Relaxed crystal structures

Tl4V2O7 (P-3m1), relaxed in r2SCAN+rVV10:
{"group": "P-3m1", "cell": {"a": 5.897, "c": 7.637}, "sites": [["Tl", "2d", "1/3", "2/3", 0.0846], ["Tl", "2d", "1/3", "2/3", 0.5816], ["V", "2c", 0, 0, 0.2351], ["O", "1a", 0, 0, 0], ["O", "6i", 0.1571, 0.8429, 0.3042]]}

Tl3AsO4 (P63), relaxed in r2SCAN+rVV10:
{"group": "P6_3", "cell": {"a": 8.363, "c": 5.198}, "sites": [["Tl", "6c", 0.0903, 0.348, 0], ["As", "2b", "1/3", "2/3", 0.482], ["O", "2b", "1/3", "2/3", 0.1514], ["O", "6c", 0.1176, 0.5128, 0.5821]]}

Tl3SbO4 (P63), relaxed in r2SCAN+rVV10:
{"group": "P6_3", "cell": {"a": 8.564, "c": 5.37}, "sites": [["Tl", "6c", 0.0924, 0.3524, 0], ["Sb", "2b", "1/3", "2/3", 0.4879], ["O", "2b", "1/3", "2/3", 0.1327], ["O", "6c", 0.0996, 0.4994, 0.5961]]}

Tl6Si2O7 (P-3), relaxed in r2SCAN+rVV10:
{"group": "P-3", "cell": {"a": 9.571, "c": 7.86}, "sites": [["Tl", "6g", 0.0365, 0.3473, 0.1313], ["Tl", "6g", 0.0503, 0.3535, 0.6207], ["Si", "2d", "1/3", "2/3", 0.3347], ["Si", "2d", "1/3", "2/3", 0.9139], ["O", "2d", "1/3", "2/3", 0.1241], ["O", "6g", 0.1463, 0.5516, 0.3902], ["O", "6g", 0.1467, 0.5496, 0.8576]]}

K2TiO3 (Pnma), relaxed in r2SCAN+rVV10:
{"group": "Pnma", "cell": {"a": 12.715, "b": 4.089, "c": 8.251}, "sites": [["K", "4c", 0.0996, 0.25, 0.0518], ["K", "4c", 0.1977, 0.25, 0.6657], ["Ti", "4c", 0.4337, 0.25, 0.9045], ["O", "4c", 0.0466, 0.25, 0.4377], ["O", "4c", 0.2966, 0.25, -0.0446], ["O", "4c", 0.4658, 0.25, 0.6955]]}
